Relaxed surfaces of Sc4GeN3 (P63/mmc)

Miller indices refer to the conventional cell with roughly a = 3.2 Å, c = 23.9 Å. A slab's termination, or an adsorbate's site, needn't be the most stable one. Unless it was free, the lattice is the bulk crystal's, which may come from another functional.

A (10-10) slab (6 Ge, 18 N and 24 Sc atoms), relaxed in r2SCAN with the first 32 atoms held:
48
Lattice="3.2117 0 0 0 23.8609 0 0 0 27.8798" pbc="T T F"
N 0 0 11.159
N 0 11.93 11.159
Sc 0 15.711 11.159
Sc 0 20.081 11.159
Sc 1.606 1.259 12.086
Sc 1.606 10.672 12.086
N 1.606 14.569 12.086
N 1.606 21.222 12.086
N 0 2.638 13.013
N 0 9.292 13.013
Sc 0 13.189 13.013
Ge 0 17.896 13.013
Sc 0 22.602 13.013
N 1.606 0 13.94
Sc 1.606 3.78 13.94
Sc 1.606 8.15 13.94
N 1.606 11.93 13.94
Sc 1.606 15.711 13.94
Sc 1.606 20.081 13.94
Sc 0 1.259 14.867
Ge 0 5.965 14.867
Sc 0 10.672 14.867
N 0 14.569 14.867
N 0 21.222 14.867
N 1.606 2.638 15.794
N 1.606 9.292 15.794
Sc 1.606 13.189 15.794
Sc 1.606 22.602 15.794
N 0 0 16.721
Sc 0 3.78 16.721
Sc 0 8.15 16.721
N 0 11.93 16.721
Ge 0 17.896 7.741
Sc 1.606 15.613 8.417
Sc 1.606 20.179 8.417
N 0 14.53 9.314
N 0 21.261 9.314
Ge 1.606 17.896 10.043
Sc 1.606 13.192 10.341
Sc 1.606 22.599 10.341
Sc 1.606 1.261 17.539
Sc 1.606 10.669 17.539
Ge 1.606 5.965 17.837
N 0 2.6 18.566
N 0 9.33 18.566
Sc 1.606 3.682 19.463
Sc 1.606 8.248 19.463
Ge 0 5.965 20.138

A (10-10) slab with O added as an adsorbate (12 Ge, 36 N, 1 O and 48 Sc atoms), relaxed in r2SCAN with the first 80 atoms held:
97
Lattice="6.4233 0 0 0 23.8609 0 0 0 27.8798" pbc="T T F"
Ge 0 17.896 6.491
Ge 3.212 17.896 6.491
Sc 1.606 15.613 7.167
Sc 4.817 15.613 7.167
Sc 1.606 20.179 7.167
Sc 4.817 20.179 7.167
N 0 14.53 8.064
N 3.212 14.53 8.064
N 0 21.261 8.064
N 3.212 21.261 8.064
Ge 1.606 17.896 8.793
Ge 4.817 17.896 8.793
Sc 1.606 13.192 9.091
Sc 4.817 13.192 9.091
Sc 1.606 22.599 9.091
Sc 4.817 22.599 9.091
N 0 0 9.909
N 3.212 0 9.909
N 0 11.93 9.909
N 3.212 11.93 9.909
Sc 0 15.711 9.909
Sc 3.212 15.711 9.909
Sc 0 20.081 9.909
Sc 3.212 20.081 9.909
Sc 1.606 1.259 10.836
Sc 4.817 1.259 10.836
Sc 1.606 10.672 10.836
Sc 4.817 10.672 10.836
N 1.606 14.569 10.836
N 4.817 14.569 10.836
N 1.606 21.222 10.836
N 4.817 21.222 10.836
N 0 2.638 11.763
N 3.212 2.638 11.763
N 0 9.292 11.763
N 3.212 9.292 11.763
Sc 0 13.189 11.763
Sc 3.212 13.189 11.763
Ge 0 17.896 11.763
Ge 3.212 17.896 11.763
Sc 0 22.602 11.763
Sc 3.212 22.602 11.763
N 1.606 0 12.69
N 4.817 0 12.69
Sc 1.606 3.78 12.69
Sc 4.817 3.78 12.69
Sc 1.606 8.15 12.69
Sc 4.817 8.15 12.69
N 1.606 11.93 12.69
N 4.817 11.93 12.69
Sc 1.606 15.711 12.69
Sc 4.817 15.711 12.69
Sc 1.606 20.081 12.69
Sc 4.817 20.081 12.69
Sc 0 1.259 13.617
Sc 3.212 1.259 13.617
Ge 0 5.965 13.617
Ge 3.212 5.965 13.617
Sc 0 10.672 13.617
Sc 3.212 10.672 13.617
N 0 14.569 13.617
N 3.212 14.569 13.617
N 0 21.222 13.617
N 3.212 21.222 13.617
N 1.606 2.638 14.544
N 4.817 2.638 14.544
N 1.606 9.292 14.544
N 4.817 9.292 14.544
Sc 1.606 13.189 14.544
Sc 4.817 13.189 14.544
Sc 1.606 22.602 14.544
Sc 4.817 22.602 14.544
N 0 0 15.471
N 3.212 0 15.471
Sc 0 3.78 15.471
Sc 3.212 3.78 15.471
Sc 0 8.15 15.471
Sc 3.212 8.15 15.471
N 0 11.93 15.471
N 3.212 11.93 15.471
Sc 1.618 1.28 16.327
Sc 4.806 1.28 16.327
Sc 1.605 10.669 16.295
Sc 4.818 10.669 16.295
Ge 1.721 5.952 16.61
Ge 4.703 5.952 16.61
N 0 2.567 17.107
N 3.212 2.507 17.302
N 0 9.355 17.294
N 3.212 9.356 17.296
Sc 1.611 8.242 18.182
Sc 4.812 8.242 18.182
Sc 1.434 3.5 18.496
Sc 4.99 3.5 18.496
Ge 0 6.011 18.649
Ge 3.212 5.95 18.916
O 0 3.014 19.686

A (10-10) slab with O added as an adsorbate (12 Ge, 36 N, 1 O and 48 Sc atoms), relaxed in r2SCAN with the first 80 atoms held:
97
Lattice="6.4233 0 0 0 23.8609 0 0 0 27.8798" pbc="T T F"
Ge 0 17.896 6.491
Ge 3.212 17.896 6.491
Sc 1.606 15.613 7.167
Sc 4.817 15.613 7.167
Sc 1.606 20.179 7.167
Sc 4.817 20.179 7.167
N 0 14.53 8.064
N 3.212 14.53 8.064
N 0 21.261 8.064
N 3.212 21.261 8.064
Ge 1.606 17.896 8.793
Ge 4.817 17.896 8.793
Sc 1.606 13.192 9.091
Sc 4.817 13.192 9.091
Sc 1.606 22.599 9.091
Sc 4.817 22.599 9.091
N 0 0 9.909
N 3.212 0 9.909
N 0 11.93 9.909
N 3.212 11.93 9.909
Sc 0 15.711 9.909
Sc 3.212 15.711 9.909
Sc 0 20.081 9.909
Sc 3.212 20.081 9.909
Sc 1.606 1.259 10.836
Sc 4.817 1.259 10.836
Sc 1.606 10.672 10.836
Sc 4.817 10.672 10.836
N 1.606 14.569 10.836
N 4.817 14.569 10.836
N 1.606 21.222 10.836
N 4.817 21.222 10.836
N 0 2.638 11.763
N 3.212 2.638 11.763
N 0 9.292 11.763
N 3.212 9.292 11.763
Sc 0 13.189 11.763
Sc 3.212 13.189 11.763
Ge 0 17.896 11.763
Ge 3.212 17.896 11.763
Sc 0 22.602 11.763
Sc 3.212 22.602 11.763
N 1.606 0 12.69
N 4.817 0 12.69
Sc 1.606 3.78 12.69
Sc 4.817 3.78 12.69
Sc 1.606 8.15 12.69
Sc 4.817 8.15 12.69
N 1.606 11.93 12.69
N 4.817 11.93 12.69
Sc 1.606 15.711 12.69
Sc 4.817 15.711 12.69
Sc 1.606 20.081 12.69
Sc 4.817 20.081 12.69
Sc 0 1.259 13.617
Sc 3.212 1.259 13.617
Ge 0 5.965 13.617
Ge 3.212 5.965 13.617
Sc 0 10.672 13.617
Sc 3.212 10.672 13.617
N 0 14.569 13.617
N 3.212 14.569 13.617
N 0 21.222 13.617
N 3.212 21.222 13.617
N 1.606 2.638 14.544
N 4.817 2.638 14.544
N 1.606 9.292 14.544
N 4.817 9.292 14.544
Sc 1.606 13.189 14.544
Sc 4.817 13.189 14.544
Sc 1.606 22.602 14.544
Sc 4.817 22.602 14.544
N 0 0 15.471
N 3.212 0 15.471
Sc 0 3.78 15.471
Sc 3.212 3.78 15.471
Sc 0 8.15 15.471
Sc 3.212 8.15 15.471
N 0 11.93 15.471
N 3.212 11.93 15.471
Sc 1.61 1.268 16.295
Sc 4.814 1.268 16.295
Sc 1.604 10.671 16.289
Sc 4.819 10.671 16.288
Ge 1.505 5.968 16.602
Ge 4.916 5.967 16.599
N 0.001 2.592 17.249
N 3.212 2.585 17.322
N 0 9.343 17.316
N 3.211 9.363 17.318
Sc 1.629 8.267 18.195
Sc 4.793 8.269 18.195
Sc 1.553 3.685 18.251
Sc 4.872 3.685 18.252
Ge 3.214 5.999 18.809
Ge 6.417 6.165 18.943
O 0.002 4.39 19.473

A (10-10) slab (12 Ge, 36 N and 48 Sc atoms), relaxed in r2SCAN with the first 80 atoms held:
96
Lattice="6.4233 0 0 0 23.8609 0 0 0 27.8798" pbc="T T F"
Ge 0 17.896 6.491
Ge 3.212 17.896 6.491
Sc 1.606 15.613 7.167
Sc 4.817 15.613 7.167
Sc 1.606 20.179 7.167
Sc 4.817 20.179 7.167
N 0 14.53 8.064
N 3.212 14.53 8.064
N 0 21.261 8.064
N 3.212 21.261 8.064
Ge 1.606 17.896 8.793
Ge 4.817 17.896 8.793
Sc 1.606 13.192 9.091
Sc 4.817 13.192 9.091
Sc 1.606 22.599 9.091
Sc 4.817 22.599 9.091
N 0 0 9.909
N 3.212 0 9.909
N 0 11.93 9.909
N 3.212 11.93 9.909
Sc 0 15.711 9.909
Sc 3.212 15.711 9.909
Sc 0 20.081 9.909
Sc 3.212 20.081 9.909
Sc 1.606 1.259 10.836
Sc 4.817 1.259 10.836
Sc 1.606 10.672 10.836
Sc 4.817 10.672 10.836
N 1.606 14.569 10.836
N 4.817 14.569 10.836
N 1.606 21.222 10.836
N 4.817 21.222 10.836
N 0 2.638 11.763
N 3.212 2.638 11.763
N 0 9.292 11.763
N 3.212 9.292 11.763
Sc 0 13.189 11.763
Sc 3.212 13.189 11.763
Ge 0 17.896 11.763
Ge 3.212 17.896 11.763
Sc 0 22.602 11.763
Sc 3.212 22.602 11.763
N 1.606 0 12.69
N 4.817 0 12.69
Sc 1.606 3.78 12.69
Sc 4.817 3.78 12.69
Sc 1.606 8.15 12.69
Sc 4.817 8.15 12.69
N 1.606 11.93 12.69
N 4.817 11.93 12.69
Sc 1.606 15.711 12.69
Sc 4.817 15.711 12.69
Sc 1.606 20.081 12.69
Sc 4.817 20.081 12.69
Sc 0 1.259 13.617
Sc 3.212 1.259 13.617
Ge 0 5.965 13.617
Ge 3.212 5.965 13.617
Sc 0 10.672 13.617
Sc 3.212 10.672 13.617
N 0 14.569 13.617
N 3.212 14.569 13.617
N 0 21.222 13.617
N 3.212 21.222 13.617
N 1.606 2.638 14.544
N 4.817 2.638 14.544
N 1.606 9.292 14.544
N 4.817 9.292 14.544
Sc 1.606 13.189 14.544
Sc 4.817 13.189 14.544
Sc 1.606 22.602 14.544
Sc 4.817 22.602 14.544
N 0 0 15.471
N 3.212 0 15.471
Sc 0 3.78 15.471
Sc 3.212 3.78 15.471
Sc 0 8.15 15.471
Sc 3.212 8.15 15.471
N 0 11.93 15.471
N 3.212 11.93 15.471
Sc 1.605 1.263 16.289
Sc 4.818 1.263 16.289
Sc 1.606 10.668 16.289
Sc 4.817 10.668 16.289
Ge 1.607 5.965 16.595
Ge 4.816 5.965 16.595
N 0 2.598 17.313
N 3.212 2.599 17.314
N 0 9.332 17.314
N 3.212 9.332 17.314
Sc 1.606 3.685 18.207
Sc 4.817 3.685 18.207
Sc 1.606 8.245 18.207
Sc 4.817 8.245 18.207
Ge 0 5.965 18.867
Ge 3.212 5.965 18.865

A (10-10) slab with O added as an adsorbate (16 Ge, 48 N, 1 O and 64 Sc atoms), relaxed in r2SCAN with the first 64 atoms held:
129
Lattice="6.4233 0 0 0 23.8609 0 0 0 30.6611" pbc="T T F"
Ge 0 17.896 6.504
Ge 3.212 17.896 6.504
Sc 1.606 15.68 7.252
Sc 4.817 15.68 7.252
Sc 1.606 20.111 7.252
Sc 4.817 20.111 7.252
N 0 14.607 8.156
N 3.212 14.607 8.156
N 0 21.184 8.156
N 3.212 21.184 8.156
Ge 1.606 17.896 8.926
Ge 4.817 17.896 8.926
Sc 1.606 13.294 9.18
Sc 4.817 13.294 9.18
Sc 1.606 22.497 9.18
Sc 4.817 22.497 9.18
N 0 12.06 9.996
N 3.212 12.06 9.996
Sc 0 15.8 10.014
Sc 3.212 15.8 10.014
Sc 0 19.991 10.014
Sc 3.212 19.991 10.014
N 0 23.731 9.996
N 3.212 23.731 9.996
Sc 1.606 1.131 10.894
Sc 4.817 1.131 10.894
Sc 1.606 10.799 10.894
Sc 4.817 10.799 10.894
N 1.606 14.635 10.925
N 4.817 14.635 10.925
N 1.606 21.157 10.925
N 4.817 21.157 10.925
N 0 2.513 11.71
N 3.212 2.513 11.71
N 0 9.417 11.71
N 3.212 9.417 11.71
Ge 0 17.896 11.806
Ge 3.212 17.896 11.806
Sc 0 13.286 11.866
Sc 3.212 13.286 11.866
Sc 0 22.506 11.866
Sc 3.212 22.506 11.866
Sc 1.606 3.714 12.462
Sc 4.817 3.714 12.462
Sc 1.606 8.216 12.462
Sc 4.817 8.216 12.462
N 1.606 11.973 12.705
N 4.817 11.973 12.705
N 1.606 23.818 12.705
N 4.817 23.818 12.705
Sc 1.606 15.804 12.865
Sc 4.817 15.804 12.865
Sc 1.606 19.987 12.865
Sc 4.817 19.987 12.865
Ge 0 5.965 13.278
Ge 3.212 5.965 13.278
Sc 0 1.266 13.577
Sc 3.212 1.266 13.577
Sc 0 10.665 13.577
Sc 3.212 10.665 13.577
N 0 14.615 13.733
N 3.212 14.615 13.733
N 0 21.176 13.733
N 3.212 21.176 13.733
N 1.606 2.685 14.431
N 4.817 2.685 14.429
N 1.606 9.245 14.431
N 4.817 9.245 14.43
Sc 1.606 13.197 14.584
Sc 4.817 13.196 14.584
Sc 1.606 22.593 14.583
Sc 4.817 22.595 14.583
Ge 1.606 17.895 14.886
Ge 4.817 17.895 14.885
Sc 3.218 3.872 15.299
Sc 6.417 3.872 15.299
Sc 3.216 8.056 15.298
Sc 6.419 8.056 15.298
N 0.001 0.043 15.455
N 3.211 0.043 15.455
N 0 11.888 15.456
N 3.211 11.888 15.456
Sc 0 15.648 15.698
Sc 3.212 15.648 15.698
Sc 0 20.143 15.697
Sc 3.212 20.143 15.697
Sc 1.606 1.352 16.294
Sc 4.817 1.357 16.301
Ge 1.606 5.968 16.312
Sc 1.606 10.575 16.295
Sc 4.817 10.572 16.3
Ge 4.817 5.96 16.42
N 1.606 21.344 16.449
N 4.817 21.344 16.449
N 1.606 14.445 16.451
N 4.817 14.446 16.451
N 3.222 2.706 17.238
N 6.413 2.706 17.238
N 3.216 9.227 17.239
N 6.419 9.227 17.239
Sc 0 13.064 17.266
Sc 3.212 13.064 17.266
Sc 0 22.728 17.267
Sc 3.212 22.728 17.267
Sc 1.606 3.863 18.125
Sc 1.606 8.063 18.139
N 1.606 0.122 18.16
N 4.817 0.123 18.153
Sc 4.817 3.865 18.195
Sc 4.817 8.047 18.164
N 1.606 11.804 18.165
N 4.817 11.806 18.162
Sc 3.214 1.365 18.987
Sc 6.421 1.365 18.987
Sc 0 10.571 18.98
Sc 3.211 10.571 18.98
Ge 0.072 5.963 19.247
Ge 3.14 5.963 19.247
N 1.606 2.67 19.927
N 4.817 2.644 20.034
N 1.606 9.252 20.007
N 4.817 9.283 20.014
Sc 3.235 8.198 20.898
Sc 6.4 8.198 20.898
Sc 0.054 3.739 20.956
Sc 3.157 3.739 20.956
Ge 4.817 5.994 21.599
Ge 1.606 6.159 21.796
O 1.606 4.366 22.223

A (10-10) slab (16 Ge, 48 N and 64 Sc atoms), relaxed in r2SCAN with the first 64 atoms held:
128
Lattice="6.4233 0 0 0 23.8609 0 0 0 30.6611" pbc="T T F"
Ge 0 17.896 6.504
Ge 3.212 17.896 6.504
Sc 1.606 15.68 7.252
Sc 4.817 15.68 7.252
Sc 1.606 20.111 7.252
Sc 4.817 20.111 7.252
N 0 14.607 8.156
N 3.212 14.607 8.156
N 0 21.184 8.156
N 3.212 21.184 8.156
Ge 1.606 17.896 8.926
Ge 4.817 17.896 8.926
Sc 1.606 13.294 9.18
Sc 4.817 13.294 9.18
Sc 1.606 22.497 9.18
Sc 4.817 22.497 9.18
N 0 12.06 9.996
N 3.212 12.06 9.996
Sc 0 15.8 10.014
Sc 3.212 15.8 10.014
Sc 0 19.991 10.014
Sc 3.212 19.991 10.014
N 0 23.731 9.996
N 3.212 23.731 9.996
Sc 1.606 1.131 10.894
Sc 4.817 1.131 10.894
Sc 1.606 10.799 10.894
Sc 4.817 10.799 10.894
N 1.606 14.635 10.925
N 4.817 14.635 10.925
N 1.606 21.157 10.925
N 4.817 21.157 10.925
N 0 2.513 11.71
N 3.212 2.513 11.71
N 0 9.417 11.71
N 3.212 9.417 11.71
Ge 0 17.896 11.806
Ge 3.212 17.896 11.806
Sc 0 13.286 11.866
Sc 3.212 13.286 11.866
Sc 0 22.506 11.866
Sc 3.212 22.506 11.866
Sc 1.606 3.714 12.462
Sc 4.817 3.714 12.462
Sc 1.606 8.216 12.462
Sc 4.817 8.216 12.462
N 1.606 11.973 12.705
N 4.817 11.973 12.705
N 1.606 23.818 12.705
N 4.817 23.818 12.705
Sc 1.606 15.804 12.865
Sc 4.817 15.804 12.865
Sc 1.606 19.987 12.865
Sc 4.817 19.987 12.865
Ge 0 5.965 13.278
Ge 3.212 5.965 13.278
Sc 0 1.266 13.577
Sc 3.212 1.266 13.577
Sc 0 10.665 13.577
Sc 3.212 10.665 13.577
N 0 14.615 13.733
N 3.212 14.615 13.733
N 0 21.176 13.733
N 3.212 21.176 13.733
N 1.606 2.684 14.43
N 4.817 2.684 14.429
N 1.606 9.246 14.43
N 4.817 9.247 14.429
Sc 1.606 13.197 14.584
Sc 4.817 13.197 14.584
Sc 1.606 22.594 14.584
Sc 4.817 22.594 14.584
Ge 1.606 17.896 14.888
Ge 4.817 17.896 14.887
Sc 3.213 3.87 15.295
Sc 6.422 3.87 15.295
Sc 3.213 8.061 15.295
Sc 6.422 8.061 15.295
N 0 0.04 15.456
N 3.212 0.04 15.456
N 0 11.89 15.456
N 3.212 11.89 15.456
Sc 0 15.648 15.698
Sc 3.212 15.648 15.698
Sc 0 20.143 15.698
Sc 3.212 20.143 15.698
Sc 1.606 1.352 16.295
Sc 4.817 1.352 16.296
Ge 1.606 5.965 16.346
Sc 1.606 10.578 16.295
Sc 4.817 10.578 16.296
Ge 4.817 5.965 16.383
N 1.606 14.445 16.453
N 4.817 14.445 16.452
N 1.606 21.346 16.453
N 4.817 21.346 16.453
N 3.213 2.699 17.235
N 6.422 2.699 17.235
N 3.212 9.231 17.235
N 6.423 9.231 17.235
Sc 0 13.065 17.267
Sc 3.212 13.065 17.267
Sc 0 22.726 17.267
Sc 3.212 22.726 17.267
Sc 1.606 3.864 18.139
Sc 4.817 3.865 18.147
Sc 1.606 8.066 18.139
Sc 4.817 8.065 18.147
N 1.606 0.127 18.168
N 4.817 0.127 18.168
N 1.606 11.803 18.167
N 4.817 11.803 18.167
Sc 0 1.361 18.981
Sc 3.211 1.361 18.981
Sc 0 10.568 18.981
Sc 3.211 10.568 18.981
Ge 0.019 5.965 19.212
Ge 3.193 5.965 19.212
N 1.606 2.679 20.003
N 4.817 2.68 20.005
N 1.606 9.251 20.002
N 4.817 9.251 20.005
Sc 0 3.756 20.904
Sc 3.211 3.756 20.904
Sc 0.001 8.174 20.905
Sc 3.211 8.174 20.905
Ge 1.606 5.964 21.687
Ge 4.817 5.965 21.658

A (10-10) slab with Sc4 beyond the crystal's formula (8 Ge, 24 N and 36 Sc atoms), relaxed in r2SCAN:
68
Lattice="3.2117 0 0 0 23.8609 0 0 0 26.9526" pbc="T T F"
Sc 1.606 1.455 7.657
Sc 1.606 10.476 7.657
Sc 0 13.087 8.437
Sc 0 22.704 8.437
N 0 2.648 8.461
N 0 9.283 8.461
Ge 0 17.896 8.627
Sc 1.606 15.71 9.237
Sc 1.606 20.081 9.237
N 1.606 0.088 9.291
N 1.606 11.843 9.291
Sc 1.606 3.867 9.35
Sc 1.606 8.063 9.35
N 0 14.48 10.143
N 0 21.311 10.143
Ge 0 5.965 10.201
Sc 0 1.352 10.317
Sc 0 10.578 10.317
Sc 1.606 13.158 11.134
Ge 1.606 17.896 11.054
Sc 1.606 22.633 11.134
N 1.606 2.716 11.213
N 1.606 9.214 11.213
Sc 0 15.676 11.991
Sc 0 20.115 11.991
N 0 0.034 12.095
N 0 11.897 12.095
Sc 0 3.849 12.155
Sc 0 8.082 12.155
N 1.606 14.565 12.959
N 1.606 21.226 12.959
Sc 1.606 1.276 13.053
Sc 1.606 10.655 13.053
Ge 1.606 5.965 13.291
Ge 0 17.896 13.662
Sc 0 13.206 13.899
Sc 0 22.585 13.899
N 0 2.634 13.994
N 0 9.296 13.994
Sc 1.606 15.779 14.798
Sc 1.606 20.012 14.798
N 1.606 11.964 14.858
N 1.606 23.827 14.858
Sc 1.606 3.746 14.961
Sc 1.606 8.185 14.961
N 0 14.647 15.74
N 0 21.145 15.74
Sc 0 1.227 15.818
Sc 0 10.703 15.818
Ge 0 5.965 15.899
Sc 1.606 13.283 16.635
Sc 1.606 22.509 16.635
N 1.606 2.55 16.81
N 1.606 9.381 16.81
Ge 1.606 17.896 16.752
Sc 0 15.798 17.602
Sc 0 19.994 17.602
Sc 0 3.779 17.716
Sc 0 8.151 17.716
N 0 12.018 17.662
N 0 23.773 17.662
Ge 1.606 5.965 18.325
Sc 1.606 1.157 18.515
Sc 1.606 10.774 18.515
N 1.606 14.578 18.491
N 1.606 21.213 18.491
Sc 0 13.385 19.295
Sc 0 22.406 19.295
